Relaxed structures from a DFT study of a neutral Si atom on Ga's site in clean GaAs(001)-β2(2×4)

They can include metastable forms and reference structures, such as a clean host or a free molecule. Learned potentials proposed many of the starting structures, and made any amorphous part.

A slab (As88Ga75H24Si, net moment 1 μB), relaxed in r2SCAN+rVV10 with the first 56 atoms held:
188
Lattice="15.9741 0 0 0 15.9741 0 0 0 27.5" pbc="T T F"
H 0.833 0 6
H 3.16 0 6
H 7.154 0 6
H 8.82 0 6
H 11.147 0 6
H 15.141 0 6
H 3.16 3.994 6
H 4.827 3.994 6
H 7.154 3.994 6
H 11.147 3.994 6
H 12.814 3.994 6
H 15.141 3.994 6
H 0.833 7.987 6
H 3.16 7.987 6
H 7.154 7.987 6
H 8.82 7.987 6
H 11.147 7.987 6
H 15.141 7.987 6
H 3.16 11.981 6
H 4.827 11.981 6
H 7.154 11.981 6
H 11.147 11.981 6
H 12.814 11.981 6
H 15.141 11.981 6
As 1.997 0 6.994
As 5.99 0 6.994
As 9.984 0 6.994
As 13.977 0 6.994
As 1.997 3.994 6.994
As 5.99 3.994 6.994
As 9.984 3.994 6.994
As 13.977 3.994 6.994
As 1.997 7.987 6.994
As 5.99 7.987 6.994
As 9.984 7.987 6.994
As 13.977 7.987 6.994
As 1.997 11.981 6.994
As 5.99 11.981 6.994
As 9.984 11.981 6.994
As 13.977 11.981 6.994
Ga 1.997 1.997 8.406
Ga 5.99 1.997 8.406
Ga 9.984 1.997 8.406
Ga 13.977 1.997 8.406
Ga 1.997 5.99 8.406
Ga 5.99 5.99 8.406
Ga 9.984 5.99 8.406
Ga 13.977 5.99 8.406
Ga 1.997 9.984 8.406
Ga 5.99 9.984 8.406
Ga 9.984 9.984 8.406
Ga 13.977 9.984 8.406
Ga 1.997 13.977 8.406
Ga 5.99 13.977 8.406
Ga 9.984 13.977 8.406
Ga 13.977 13.977 8.406
As 0.019 2.022 9.822
As 4.007 1.958 9.828
As 8.013 2.023 9.828
As 12.001 1.952 9.821
As 0.02 5.967 9.812
As 4.015 6.035 9.807
As 8.004 5.962 9.807
As 12 6.039 9.811
As 4.007 9.945 9.827
As 12.002 9.938 9.824
As 0.019 10.003 9.825
As 8.016 10.007 9.832
As 8.006 13.945 9.81
As 0.019 13.953 9.815
As 4.014 14.018 9.806
As 12 14.022 9.813
Ga 0.109 4.002 11.237
Ga 4.038 4.011 11.182
Ga 8.091 4.008 11.246
Ga 12.035 4.001 11.165
Ga 0.047 7.976 11.233
Ga 8.051 7.968 11.224
Ga 0.104 11.983 11.241
Ga 4.037 11.995 11.185
Ga 12.041 11.986 11.175
Ga 0.048 15.971 11.226
Ga 8.046 15.958 11.215
Ga 4.095 7.976 11.28
Ga 12.09 7.981 11.291
Ga 8.104 11.991 11.255
Ga 4.089 15.959 11.275
Ga 12.09 15.969 11.285
As 2.079 4.034 12.643
As 6.049 3.994 12.588
As 10.088 4.028 12.629
As 14.041 4.017 12.577
As 2.077 12.017 12.646
As 6.053 11.973 12.583
As 10.099 12.004 12.644
As 14.045 11.992 12.586
As 10.057 7.949 12.666
As 2.063 7.963 12.655
As 6.085 7.983 12.683
As 14.064 7.961 12.717
As 2.058 15.945 12.655
As 10.054 15.94 12.656
As 6.08 15.965 12.672
As 14.066 15.96 12.71
Ga 2.109 2.019 13.991
Ga 6.055 2.024 14.032
Ga 9.991 2.021 13.978
Ga 14.074 2.063 14.015
Ga 6.065 5.952 14.044
Ga 2.106 10.005 14.003
Ga 6.074 10.016 14.048
Ga 10.036 9.996 14.009
Ga 14.055 10.031 14.034
Ga 6.061 13.933 14.031
Ga 14.06 5.921 14.107
Ga 2.02 5.983 14.129
Ga 10.103 5.956 14.136
Ga 14.064 13.918 14.091
Ga 2.007 13.964 14.137
Ga 10.125 13.952 14.129
As 11.997 2.045 15.359
As 0.128 2.061 15.373
As 4.068 2.051 15.444
As 8.045 2.053 15.433
As 0.125 10.046 15.377
As 4.076 10.034 15.445
As 8.068 10.025 15.447
As 12.021 9.99 15.381
As 8.062 13.897 15.44
As 4.069 5.942 15.463
As 8.06 5.928 15.462
As 4.067 13.924 15.454
As 12.118 5.921 15.64
As 0.018 5.986 15.601
As 12.137 13.934 15.59
As 0.006 13.952 15.615
Ga 4.054 0.002 16.746
Ga 8.069 15.96 16.709
Ga 12.286 0.102 16.827
Ga 15.812 0.141 16.828
Ga 4.069 7.993 16.765
Ga 8.103 7.975 16.775
Ga 15.815 8.132 16.842
Si 12.093 3.836 16.914
Ga 12.249 8.12 16.927
Ga 15.912 3.91 16.954
Ga 4.134 3.994 16.97
Ga 8.041 3.989 16.967
Ga 12.21 11.84 16.984
Ga 15.9 11.866 16.999
Ga 4.13 11.978 16.965
Ga 8.019 11.964 16.965
As 10.163 15.926 18.049
As 1.964 0.017 18.104
As 6.074 0.009 18.068
As 10.146 7.947 18.146
As 1.974 8.003 18.102
As 6.082 7.994 18.09
As 14.029 0.775 18.413
As 13.943 3.305 18.371
As 2.074 3.99 18.409
As 10.109 4.004 18.36
As 10.06 11.949 18.397
As 2.091 11.969 18.404
As 6.094 4.005 18.511
As 14.072 8.701 18.464
As 14.054 11.229 18.508
As 6.075 11.974 18.509
Ga 9.535 1.841 19.364
Ga 2.675 14.117 19.445
Ga 9.48 14.085 19.437
Ga 2.693 1.861 19.47
Ga 2.654 6.14 19.474
Ga 2.694 9.841 19.481
Ga 9.451 9.823 19.467
Ga 6.099 1.797 19.721
Ga 6.087 14.193 19.716
Ga 6.135 6.217 19.754
Ga 6.084 9.767 19.758
Ga 9.999 6.175 19.877
As 4.162 1.253 21.243
As 8.079 1.286 21.178
As 4.138 6.717 21.239
As 4.143 14.719 21.226
As 8.04 14.751 21.214
As 8.017 6.74 21.283
As 4.136 9.225 21.267
As 8.014 9.241 21.278

A slab (As88Ga75H24Si, net moment 1 μB), relaxed in r2SCAN+rVV10 with the first 56 atoms held:
188
Lattice="15.9741 0 0 0 15.9741 0 0 0 27.5" pbc="T T F"
H 0.833 0 6
H 3.16 0 6
H 7.154 0 6
H 8.82 0 6
H 11.147 0 6
H 15.141 0 6
H 3.16 3.994 6
H 4.827 3.994 6
H 7.154 3.994 6
H 11.147 3.994 6
H 12.814 3.994 6
H 15.141 3.994 6
H 0.833 7.987 6
H 3.16 7.987 6
H 7.154 7.987 6
H 8.82 7.987 6
H 11.147 7.987 6
H 15.141 7.987 6
H 3.16 11.981 6
H 4.827 11.981 6
H 7.154 11.981 6
H 11.147 11.981 6
H 12.814 11.981 6
H 15.141 11.981 6
As 1.997 0 6.994
As 5.99 0 6.994
As 9.984 0 6.994
As 13.977 0 6.994
As 1.997 3.994 6.994
As 5.99 3.994 6.994
As 9.984 3.994 6.994
As 13.977 3.994 6.994
As 1.997 7.987 6.994
As 5.99 7.987 6.994
As 9.984 7.987 6.994
As 13.977 7.987 6.994
As 1.997 11.981 6.994
As 5.99 11.981 6.994
As 9.984 11.981 6.994
As 13.977 11.981 6.994
Ga 1.997 1.997 8.406
Ga 5.99 1.997 8.406
Ga 9.984 1.997 8.406
Ga 13.977 1.997 8.406
Ga 1.997 5.99 8.406
Ga 5.99 5.99 8.406
Ga 9.984 5.99 8.406
Ga 13.977 5.99 8.406
Ga 1.997 9.984 8.406
Ga 5.99 9.984 8.406
Ga 9.984 9.984 8.406
Ga 13.977 9.984 8.406
Ga 1.997 13.977 8.406
Ga 5.99 13.977 8.406
Ga 9.984 13.977 8.406
Ga 13.977 13.977 8.406
As 12.001 1.949 9.822
As 0.019 2.017 9.822
As 4.007 1.954 9.828
As 8.013 2.019 9.829
As 0.019 5.963 9.812
As 4.015 6.033 9.807
As 8.004 5.96 9.807
As 12 6.037 9.81
As 4.006 9.948 9.826
As 12.002 9.941 9.823
As 0.019 10.007 9.825
As 8.016 10.011 9.831
As 8.007 13.948 9.812
As 0.019 13.956 9.816
As 4.014 14.021 9.807
As 12 14.025 9.813
Ga 0.108 3.995 11.237
Ga 4.038 4.007 11.181
Ga 8.09 4.004 11.245
Ga 12.036 3.999 11.165
Ga 0.05 7.975 11.225
Ga 8.048 7.969 11.215
Ga 0.105 11.988 11.241
Ga 4.037 11.998 11.186
Ga 12.041 11.989 11.176
Ga 0.046 15.971 11.234
Ga 8.049 15.959 11.224
Ga 4.093 7.977 11.272
Ga 12.092 7.981 11.285
Ga 8.105 11.993 11.255
Ga 4.091 15.959 11.282
Ga 12.089 15.969 11.291
As 2.078 4.025 12.642
As 6.049 3.988 12.587
As 10.088 4.02 12.628
As 14.041 4.005 12.578
As 2.063 7.959 12.65
As 2.077 12.019 12.647
As 6.053 11.983 12.583
As 10.099 12.013 12.646
As 14.046 12.004 12.585
As 10.056 7.95 12.656
As 6.082 7.984 12.672
As 14.068 7.964 12.708
As 2.058 15.94 12.66
As 10.056 15.941 12.667
As 6.082 15.966 12.682
As 14.062 15.963 12.721
Ga 2.104 2.012 13.997
Ga 6.057 2.025 14.043
Ga 10 2.022 13.994
Ga 14.06 2.062 14.038
Ga 6.061 5.953 14.031
Ga 2.106 10.002 13.993
Ga 6.066 10.019 14.031
Ga 10.04 9.996 13.994
Ga 14.066 10.038 14.019
Ga 6.07 13.935 14.048
Ga 14.076 5.92 14.086
Ga 2.023 5.977 14.123
Ga 10.093 5.955 14.117
Ga 14.055 13.923 14.106
Ga 2.007 13.961 14.147
Ga 10.123 13.954 14.145
As 4.065 2.036 15.448
As 8.049 2.042 15.444
As 11.989 2.045 15.398
As 0.124 2.055 15.381
As 8.054 5.917 15.449
As 0.128 10.046 15.372
As 4.075 10.03 15.436
As 8.064 10.048 15.425
As 12.03 10.002 15.361
As 4.071 5.927 15.458
As 4.069 13.919 15.463
As 8.066 13.92 15.463
As 12.125 5.919 15.601
As 0.023 5.979 15.594
As 12.13 13.947 15.61
As 0.003 13.955 15.623
Ga 4.068 7.984 16.743
Ga 8.08 7.99 16.71
Ga 8.092 0.003 16.773
Ga 15.796 0.142 16.846
Ga 15.83 8.126 16.828
Ga 4.057 15.968 16.768
Ga 12.226 0.097 16.898
Si 12.094 3.872 16.921
Ga 12.318 8.102 16.85
Ga 15.909 3.907 16.959
Ga 4.132 3.976 16.97
Ga 8.038 3.971 16.966
Ga 12.208 11.842 16.98
Ga 15.903 11.864 16.997
Ga 4.131 11.966 16.965
Ga 8.021 11.973 16.966
As 10.176 8.031 18.047
As 1.957 0.014 18.109
As 10.133 0.044 18.144
As 1.982 7.998 18.098
As 6.084 7.974 18.067
As 6.073 15.966 18.09
As 14.019 0.79 18.432
As 13.939 3.322 18.382
As 10.1 3.911 18.367
As 2.075 3.968 18.41
As 14.078 8.689 18.447
As 2.091 11.963 18.405
As 10.063 11.962 18.397
As 6.092 3.953 18.509
As 14.055 11.215 18.498
As 6.077 11.958 18.51
Ga 9.558 6.11 19.327
Ga 2.677 6.12 19.439
Ga 9.465 14.11 19.437
Ga 2.677 1.841 19.505
Ga 2.703 9.838 19.474
Ga 9.472 9.842 19.463
Ga 2.67 14.115 19.45
Ga 6.1 6.167 19.701
Ga 6.096 9.744 19.734
Ga 6.082 14.174 19.739
Ga 6.141 1.75 19.77
Ga 9.991 1.779 19.898
As 8.092 6.65 21.147
As 4.157 6.702 21.218
As 8.043 9.157 21.235
As 4.126 14.701 21.241
As 4.151 1.236 21.263
As 8.02 1.205 21.297
As 4.16 9.209 21.251
As 8.02 14.679 21.251

A slab (As88Ga75H24Si, net moment 1 μB), relaxed in r2SCAN+rVV10 with the first 56 atoms held:
188
Lattice="15.9741 0 0 0 15.9741 0 0 0 27.5" pbc="T T F"
H 0.833 0 6
H 3.16 0 6
H 7.154 0 6
H 8.82 0 6
H 11.147 0 6
H 15.141 0 6
H 3.16 3.994 6
H 4.827 3.994 6
H 7.154 3.994 6
H 11.147 3.994 6
H 12.814 3.994 6
H 15.141 3.994 6
H 0.833 7.987 6
H 3.16 7.987 6
H 7.154 7.987 6
H 8.82 7.987 6
H 11.147 7.987 6
H 15.141 7.987 6
H 3.16 11.981 6
H 4.827 11.981 6
H 7.154 11.981 6
H 11.147 11.981 6
H 12.814 11.981 6
H 15.141 11.981 6
As 1.997 0 6.994
As 5.99 0 6.994
As 9.984 0 6.994
As 13.977 0 6.994
As 1.997 3.994 6.994
As 5.99 3.994 6.994
As 9.984 3.994 6.994
As 13.977 3.994 6.994
As 1.997 7.987 6.994
As 5.99 7.987 6.994
As 9.984 7.987 6.994
As 13.977 7.987 6.994
As 1.997 11.981 6.994
As 5.99 11.981 6.994
As 9.984 11.981 6.994
As 13.977 11.981 6.994
Ga 1.997 1.997 8.406
Ga 5.99 1.997 8.406
Ga 9.984 1.997 8.406
Ga 13.977 1.997 8.406
Ga 1.997 5.99 8.406
Ga 5.99 5.99 8.406
Ga 9.984 5.99 8.406
Ga 13.977 5.99 8.406
Ga 1.997 9.984 8.406
Ga 5.99 9.984 8.406
Ga 9.984 9.984 8.406
Ga 13.977 9.984 8.406
Ga 1.997 13.977 8.406
Ga 5.99 13.977 8.406
Ga 9.984 13.977 8.406
Ga 13.977 13.977 8.406
As 12.001 1.949 9.822
As 0.02 2.016 9.821
As 4.016 1.963 9.84
As 8.006 2.03 9.839
As 0.02 5.961 9.811
As 4.015 6.031 9.803
As 8.004 5.955 9.804
As 11.999 6.034 9.81
As 4.012 9.943 9.833
As 12.001 9.942 9.82
As 0.02 10.01 9.82
As 8.008 10.007 9.836
As 8.003 13.949 9.807
As 0.02 13.953 9.81
As 4.016 14.024 9.807
As 11.999 14.025 9.809
Ga 0.09 3.993 11.239
Ga 4.02 4.022 11.192
Ga 12.045 3.996 11.171
Ga 0.038 7.979 11.213
Ga 8.072 7.956 11.21
Ga 0.098 11.989 11.239
Ga 4.034 12 11.186
Ga 12.04 11.991 11.172
Ga 0.045 15.965 11.228
Ga 8.056 15.959 11.223
Ga 8.127 4.018 11.261
Ga 4.068 7.962 11.274
Ga 12.098 7.982 11.279
Ga 8.106 11.996 11.253
Ga 4.092 15.961 11.288
Ga 12.091 15.966 11.291
As 2.067 4.013 12.644
As 6.059 4.034 12.626
As 10.107 4.011 12.65
As 14.038 4.001 12.591
As 2.048 7.961 12.647
As 10.058 7.96 12.648
As 2.073 12.02 12.638
As 6.054 11.976 12.577
As 10.096 12.02 12.639
As 14.041 12.005 12.582
As 6.088 0.007 12.68
As 6.079 7.947 12.69
As 14.071 7.967 12.699
As 2.058 15.937 12.654
As 10.053 15.939 12.659
As 14.07 15.955 12.706
Ga 2.091 2 14.004
Ga 10.049 1.999 14.017
Ga 14.039 2.038 14.042
Si 6.076 5.963 14.032
Ga 2.09 10.007 13.988
Ga 10.041 10.008 13.987
Ga 14.052 10.037 14.013
Ga 6.081 2.021 14.085
Ga 14.047 5.933 14.092
Ga 2.005 5.971 14.103
Ga 10.126 5.973 14.108
Ga 6.066 10.027 14.054
Ga 6.076 13.938 14.051
Ga 14.047 13.925 14.102
Ga 2.002 13.959 14.142
Ga 10.129 13.958 14.145
As 0.114 2.041 15.376
As 4.068 2.028 15.441
As 12.014 2.024 15.404
As 4.121 5.926 15.412
As 8.016 5.908 15.42
As 0.116 10.036 15.364
As 4.064 10.043 15.424
As 12.018 10.023 15.36
As 8.068 10.056 15.424
As 8.079 2.043 15.459
As 4.068 13.923 15.451
As 8.071 13.928 15.463
As 0.017 5.946 15.599
As 12.115 5.949 15.601
As 0.002 13.943 15.609
As 12.127 13.95 15.612
Ga 4.088 8.001 16.724
Ga 8.058 8.001 16.706
Ga 8.112 0.003 16.794
Ga 15.799 0.121 16.84
Ga 12.293 8.103 16.811
Ga 15.814 8.105 16.809
Ga 4.064 15.963 16.771
Ga 12.253 0.102 16.886
Ga 12.161 3.873 17.017
Ga 15.89 3.865 16.992
Ga 4.165 3.954 16.968
Ga 8.029 3.951 17.009
Ga 12.203 11.855 16.973
Ga 15.894 11.858 16.984
Ga 4.123 11.979 16.961
Ga 8.021 11.985 16.968
As 1.992 7.981 18.05
As 10.146 8.002 18.04
As 1.965 0.013 18.094
As 6.075 7.977 18.073
As 6.076 15.969 18.09
As 10.155 0.064 18.159
As 10.042 3.94 18.425
As 2.102 3.971 18.367
As 14.056 8.682 18.419
As 2.082 11.963 18.39
As 10.061 11.971 18.394
As 14.051 0.713 18.45
As 14.044 3.241 18.501
As 6.08 3.955 18.528
As 14.048 11.208 18.484
As 6.067 11.968 18.5
Ga 2.683 6.114 19.414
Ga 9.483 6.11 19.372
Ga 2.699 9.829 19.439
Ga 9.448 9.841 19.435
Ga 2.662 14.116 19.445
Ga 9.462 14.128 19.435
Ga 2.669 1.845 19.494
Ga 6.082 6.177 19.72
Ga 6.074 9.763 19.73
Ga 6.068 14.178 19.743
Ga 6.115 1.743 19.784
Ga 9.888 1.838 19.864
As 4.126 6.709 21.214
As 8.045 6.707 21.189
As 4.131 9.215 21.238
As 8.018 9.212 21.232
As 4.108 14.695 21.244
As 4.121 1.229 21.266
As 7.994 1.192 21.308
As 8.006 14.666 21.252

A slab (As88Ga75H24Si, net moment 1 μB), relaxed in r2SCAN+rVV10 with the first 56 atoms held:
188
Lattice="15.9741 0 0 0 15.9741 0 0 0 27.5" pbc="T T F"
H 0.833 0 6
H 3.16 0 6
H 7.154 0 6
H 8.82 0 6
H 11.147 0 6
H 15.141 0 6
H 3.16 3.994 6
H 4.827 3.994 6
H 7.154 3.994 6
H 11.147 3.994 6
H 12.814 3.994 6
H 15.141 3.994 6
H 0.833 7.987 6
H 3.16 7.987 6
H 7.154 7.987 6
H 8.82 7.987 6
H 11.147 7.987 6
H 15.141 7.987 6
H 3.16 11.981 6
H 4.827 11.981 6
H 7.154 11.981 6
H 11.147 11.981 6
H 12.814 11.981 6
H 15.141 11.981 6
As 1.997 0 6.994
As 5.99 0 6.994
As 9.984 0 6.994
As 13.977 0 6.994
As 1.997 3.994 6.994
As 5.99 3.994 6.994
As 9.984 3.994 6.994
As 13.977 3.994 6.994
As 1.997 7.987 6.994
As 5.99 7.987 6.994
As 9.984 7.987 6.994
As 13.977 7.987 6.994
As 1.997 11.981 6.994
As 5.99 11.981 6.994
As 9.984 11.981 6.994
As 13.977 11.981 6.994
Ga 1.997 1.997 8.406
Ga 5.99 1.997 8.406
Ga 9.984 1.997 8.406
Ga 13.977 1.997 8.406
Ga 1.997 5.99 8.406
Ga 5.99 5.99 8.406
Ga 9.984 5.99 8.406
Ga 13.977 5.99 8.406
Ga 1.997 9.984 8.406
Ga 5.99 9.984 8.406
Ga 9.984 9.984 8.406
Ga 13.977 9.984 8.406
Ga 1.997 13.977 8.406
Ga 5.99 13.977 8.406
Ga 9.984 13.977 8.406
Ga 13.977 13.977 8.406
As 0.02 2.016 9.82
As 4.008 1.953 9.828
As 8.02 2.025 9.838
As 11.995 1.958 9.833
As 0.019 5.961 9.811
As 4.016 6.03 9.807
As 8.005 5.956 9.804
As 11.999 6.036 9.808
As 4.006 9.947 9.825
As 11.994 9.936 9.83
As 0.02 10.011 9.82
As 8.021 10.006 9.837
As 8.005 13.949 9.807
As 0.02 13.954 9.81
As 4.015 14.022 9.806
As 11.998 14.027 9.811
Ga 0.107 3.992 11.237
Ga 4.032 4.004 11.181
Ga 12.059 4.015 11.179
Ga 0.059 7.98 11.213
Ga 8.024 7.956 11.212
Ga 0.104 11.989 11.238
Ga 4.035 11.999 11.184
Ga 12.041 11.991 11.175
Ga 0.049 15.965 11.228
Ga 8.048 15.957 11.224
Ga 8.081 4.015 11.257
Ga 4.084 7.976 11.27
Ga 12.116 7.968 11.286
Ga 8.098 11.996 11.253
Ga 4.091 15.959 11.285
Ga 12.091 15.969 11.295
As 2.076 4.018 12.643
As 6.045 3.981 12.591
As 14.049 3.995 12.589
As 2.076 12.017 12.641
As 6.051 11.988 12.581
As 10.092 12.008 12.636
As 14.045 12.008 12.581
As 10.092 4.056 12.673
As 10.052 7.916 12.674
As 2.06 7.953 12.651
As 6.073 7.994 12.672
As 14.086 7.976 12.698
As 2.059 15.938 12.656
As 6.085 15.969 12.682
As 10.05 15.951 12.657
As 14.072 15.955 12.707
Ga 2.098 2.005 14.002
Ga 10.034 2.002 14.043
Ga 14.045 2.035 14.046
Ga 6.07 5.956 14.011
Ga 2.1 10 13.987
Ga 6.06 10.029 14.034
Ga 10.031 10.007 14.014
Ga 14.063 10.045 14.016
Ga 6.072 13.939 14.05
Ga 6.066 2.021 14.057
Ga 14.049 5.936 14.065
Ga 2.007 5.967 14.128
Si 10.105 5.972 14.107
Ga 14.052 13.926 14.104
Ga 2.005 13.958 14.141
Ga 10.126 13.957 14.146
As 0.119 2.043 15.377
As 4.068 2.037 15.444
As 12.013 2.014 15.399
As 4.081 5.924 15.449
As 8.114 5.921 15.419
As 0.124 10.034 15.366
As 4.068 10.032 15.43
As 12.021 10.041 15.353
As 8.056 10.058 15.43
As 8.059 2.048 15.456
As 12.068 5.949 15.542
As 4.068 13.924 15.454
As 8.069 13.931 15.46
As 15.964 5.946 15.599
As 0.005 13.943 15.612
As 12.129 13.95 15.609
Ga 4.064 7.983 16.732
Ga 8.11 8.006 16.717
Ga 8.109 0.007 16.789
Ga 15.798 0.123 16.841
Ga 12.262 8.12 16.795
Ga 15.816 8.103 16.81
Ga 4.062 15.969 16.766
Ga 12.243 0.096 16.889
Ga 12.122 3.856 17.015
Ga 15.889 3.867 16.994
Ga 4.137 3.976 16.969
Ga 8.077 3.954 17.011
Ga 12.198 11.864 16.98
Ga 15.897 11.856 16.987
Ga 4.122 11.974 16.956
Ga 8.021 11.991 16.968
As 6.09 7.958 18.043
As 1.964 0.015 18.096
As 1.974 7.99 18.079
As 10.171 8.017 18.083
As 6.076 15.969 18.086
As 10.148 0.073 18.157
As 14.043 0.73 18.441
As 2.087 3.967 18.392
As 14.041 8.662 18.402
As 2.084 11.966 18.395
As 10.061 11.981 18.396
As 14.029 3.259 18.489
As 10.053 3.932 18.464
As 6.09 3.965 18.498
As 14.044 11.19 18.477
As 6.068 11.968 18.495
Ga 2.676 6.114 19.425
Ga 9.5 6.111 19.393
Ga 2.665 14.119 19.446
Ga 9.465 14.137 19.438
Ga 2.67 1.845 19.499
Ga 2.696 9.835 19.45
Ga 9.464 9.861 19.46
Ga 6.097 6.175 19.707
Ga 6.094 9.75 19.702
Ga 6.074 14.179 19.739
Ga 6.133 1.754 19.768
Ga 9.93 1.817 19.906
As 4.145 6.707 21.205
As 8.051 6.713 21.194
As 4.16 9.212 21.222
As 8.018 9.218 21.236
As 4.117 14.703 21.239
As 4.137 1.238 21.258
As 7.994 1.195 21.311
As 8.009 14.669 21.254

A slab (As88Ga75H24Si, net moment 1 μB), relaxed in r2SCAN+rVV10 with the first 56 atoms held:
188
Lattice="15.9741 0 0 0 15.9741 0 0 0 27.5" pbc="T T F"
H 0.833 0 6
H 3.16 0 6
H 7.154 0 6
H 8.82 0 6
H 11.147 0 6
H 15.141 0 6
H 3.16 3.994 6
H 4.827 3.994 6
H 7.154 3.994 6
H 11.147 3.994 6
H 12.814 3.994 6
H 15.141 3.994 6
H 0.833 7.987 6
H 3.16 7.987 6
H 7.154 7.987 6
H 8.82 7.987 6
H 11.147 7.987 6
H 15.141 7.987 6
H 3.16 11.981 6
H 4.827 11.981 6
H 7.154 11.981 6
H 11.147 11.981 6
H 12.814 11.981 6
H 15.141 11.981 6
As 1.997 0 6.994
As 5.99 0 6.994
As 9.984 0 6.994
As 13.977 0 6.994
As 1.997 3.994 6.994
As 5.99 3.994 6.994
As 9.984 3.994 6.994
As 13.977 3.994 6.994
As 1.997 7.987 6.994
As 5.99 7.987 6.994
As 9.984 7.987 6.994
As 13.977 7.987 6.994
As 1.997 11.981 6.994
As 5.99 11.981 6.994
As 9.984 11.981 6.994
As 13.977 11.981 6.994
Ga 1.997 1.997 8.406
Ga 5.99 1.997 8.406
Ga 9.984 1.997 8.406
Ga 13.977 1.997 8.406
Ga 1.997 5.99 8.406
Ga 5.99 5.99 8.406
Ga 9.984 5.99 8.406
Ga 13.977 5.99 8.406
Ga 1.997 9.984 8.406
Ga 5.99 9.984 8.406
Ga 9.984 9.984 8.406
Ga 13.977 9.984 8.406
Ga 1.997 13.977 8.406
Ga 5.99 13.977 8.406
Ga 9.984 13.977 8.406
Ga 13.977 13.977 8.406
As 0.02 2.017 9.821
As 4.008 1.952 9.828
As 8.02 2.023 9.838
As 11.995 1.957 9.832
As 0.02 5.965 9.81
As 4.016 6.032 9.807
As 8.005 5.958 9.803
As 11.999 6.038 9.808
As 4.008 9.948 9.828
As 11.994 9.936 9.831
As 0.021 10.012 9.821
As 8.02 10.007 9.839
As 8.005 13.946 9.807
As 0.02 13.952 9.81
As 4.015 14.02 9.807
As 11.998 14.025 9.811
Ga 0.11 3.996 11.233
Ga 4.029 4.006 11.178
Ga 12.059 4.015 11.174
Ga 0.06 7.983 11.216
Ga 8.024 7.957 11.214
Ga 0.105 11.99 11.243
Ga 4.034 11.999 11.188
Ga 12.041 11.99 11.178
Ga 0.053 15.964 11.226
Ga 8.046 15.953 11.222
Ga 8.078 4.016 11.251
Ga 4.085 7.976 11.274
Ga 12.115 7.969 11.289
Ga 8.099 11.997 11.258
Ga 4.09 15.957 11.284
Ga 12.092 15.967 11.293
As 2.077 4.021 12.643
As 6.043 3.981 12.586
As 14.051 4.001 12.582
As 2.076 12.017 12.647
As 6.051 11.986 12.587
As 10.094 12.007 12.642
As 14.044 12.005 12.585
As 10.09 4.059 12.666
As 10.051 7.919 12.68
As 2.061 7.957 12.654
As 6.075 7.994 12.677
As 14.086 7.981 12.699
As 2.06 15.936 12.658
As 10.049 15.947 12.656
As 6.083 15.964 12.681
As 14.075 15.951 12.701
Ga 2.101 2.006 13.998
Ga 6.058 2.019 14.048
Ga 10.027 2.005 14.027
Ga 14.061 2.037 14.026
Ga 6.065 5.952 14.01
Ga 2.101 10.002 13.999
Ga 6.06 10.029 14.046
Ga 10.031 10.009 14.028
Ga 14.063 10.046 14.027
Ga 14.052 5.94 14.059
Ga 2.005 5.971 14.127
Si 10.114 5.974 14.097
Ga 6.062 13.937 14.054
Ga 14.057 13.925 14.104
Ga 2.005 13.958 14.148
Ga 10.129 13.958 14.149
As 0.121 2.043 15.373
As 4.066 2.036 15.447
As 8.056 2.045 15.448
As 12.019 2.021 15.369
As 4.08 5.933 15.45
As 8.118 5.932 15.413
As 0.123 10.037 15.376
As 4.069 10.041 15.445
As 12.021 10.042 15.37
As 8.057 10.063 15.445
As 12.069 5.961 15.54
As 4.065 13.919 15.47
As 8.065 13.912 15.462
As 15.962 5.952 15.596
As 0.003 13.939 15.618
As 12.133 13.947 15.615
Ga 4.058 7.988 16.745
Ga 8.109 8.01 16.735
Ga 15.814 0.125 16.838
Ga 12.266 8.121 16.817
Ga 15.816 8.105 16.818
Ga 4.048 15.969 16.774
Ga 8.08 15.966 16.763
Ga 12.291 0.117 16.851
Ga 12.177 3.854 16.971
Ga 15.905 3.873 16.984
Ga 4.125 3.984 16.961
Ga 8.056 3.968 16.98
Ga 12.209 11.861 17.003
Ga 15.905 11.854 17.008
Ga 4.116 11.974 16.987
Ga 8.025 11.986 17
As 1.958 0.004 18.113
As 6.069 0.008 18.094
As 10.164 0.003 18.102
As 1.97 7.989 18.085
As 6.087 7.977 18.057
As 10.166 7.999 18.096
As 14.053 0.738 18.438
As 2.085 3.981 18.391
As 10.073 3.978 18.418
As 14.045 8.66 18.418
As 2.079 11.969 18.417
As 10.068 11.976 18.419
As 14.043 3.261 18.48
As 6.085 3.991 18.487
As 14.053 11.184 18.5
As 6.07 11.974 18.521
Ga 9.426 1.85 19.441
Ga 2.706 1.857 19.444
Ga 2.716 9.837 19.431
Ga 9.432 9.851 19.443
Ga 2.638 6.125 19.46
Ga 9.513 6.13 19.471
Ga 2.585 14.118 19.523
Ga 9.533 14.122 19.511
Ga 6.086 6.195 19.715
Ga 6.09 9.757 19.735
Ga 6.069 14.191 19.744
Ga 6.081 1.791 19.754
As 4.139 6.714 21.219
As 8.023 6.722 21.237
As 4.142 9.218 21.232
As 4.125 14.733 21.247
As 4.127 1.268 21.254
As 8.018 1.261 21.264
As 8.023 9.227 21.253
As 8.014 14.728 21.255
